Relaxed structures: In0.25Ga0.75As0.8125P0.1875/AlAs on GaAs(001)

Each layer is strained to the substrate's lattice, and an alloy is one quasirandom cell.

A superlattice of the two layers (Al24As43Ga17In7P5), relaxed in r2SCAN:
96
Lattice="7.9917 0 0 0 7.9917 0 0 0 34.3878" pbc="T T T"
Ga 4.062 4.002 0.745
Ga 4.024 7.985 0.748
In 7.975 7.974 0.724
In 7.922 4.014 0.752
As 2.098 4.078 2.155
As 2.085 7.906 2.218
As 5.916 0.014 2.294
P 5.885 3.989 2.254
Ga 5.942 5.935 3.62
In 1.991 2.028 3.708
Ga 5.972 2.067 3.667
Ga 2.051 5.958 3.665
As 7.979 5.888 4.989
P 7.869 2.116 5.078
As 4.013 5.972 5.128
As 4.092 2.009 5.207
In 7.968 0.024 6.49
Ga 7.923 3.979 6.531
Ga 4.022 7.972 6.541
Ga 4.053 4.005 6.583
As 2.003 3.988 7.92
P 5.983 4.002 7.947
As 2.094 0.003 8.012
As 5.9 7.983 8.039
Ga 5.945 2.063 9.343
Ga 5.953 5.925 9.336
Ga 2.053 2.027 9.39
Ga 2.052 5.96 9.379
As 7.975 5.967 10.648
As 7.979 2.02 10.671
As 4.018 2.035 10.878
As 4.034 5.953 10.86
In 7.96 7.975 12.243
In 7.927 4.008 12.314
Ga 4.035 7.984 12.263
Ga 4.058 4 12.352
As 2.087 7.909 13.714
As 5.911 0.012 13.825
P 5.908 3.987 13.842
As 2.079 4.073 13.751
Ga 5.99 2.042 15.228
Ga 2.031 5.998 15.207
Ga 5.956 5.953 15.18
In 1.976 1.987 15.258
As 7.981 5.994 16.58
As 4.088 2.003 16.746
P 7.873 2 16.674
As 4.001 5.989 16.658
Al 7.954 0.024 17.998
Al 7.965 3.972 18
Al 4.007 4.013 18.095
Al 4.018 7.974 18.082
As 1.968 0.007 19.424
As 1.966 3.992 19.441
As 6.012 4.012 19.484
As 6.01 7.978 19.486
Al 1.986 1.997 20.862
Al 5.999 2.001 20.879
Al 1.977 5.997 20.854
Al 6.007 5.993 20.902
As 0.002 1.997 22.294
As 3.988 1.998 22.279
As 0.009 5.996 22.307
As 3.98 5.996 22.277
Al 0.003 0.003 23.711
Al 3.991 0 23.701
Al 0.004 3.994 23.709
Al 3.99 3.997 23.699
As 1.997 0.002 25.123
As 5.993 0 25.117
As 1.998 3.996 25.122
As 5.993 3.998 25.117
Al 1.995 1.999 26.534
Al 6 1.999 26.534
Al 1.994 5.995 26.536
Al 6 5.995 26.536
As 3.995 1.998 27.932
As 3.996 5.996 27.937
As 0.005 1.999 27.963
As 0.004 5.995 27.967
Al 3.993 0.004 29.345
Al 3.997 3.994 29.34
Al 0.011 0.003 29.388
Al 0.007 3.995 29.388
As 2.028 0.002 30.8
As 5.973 0.009 30.766
As 2.03 3.995 30.786
As 5.971 3.989 30.771
Al 2.045 2.006 32.217
Al 5.959 1.995 32.196
Al 2.052 5.988 32.213
Al 5.958 5.999 32.164
As 7.989 2.008 33.516
As 7.976 5.984 33.478
As 4.013 1.997 33.701
As 4.034 5.995 33.683
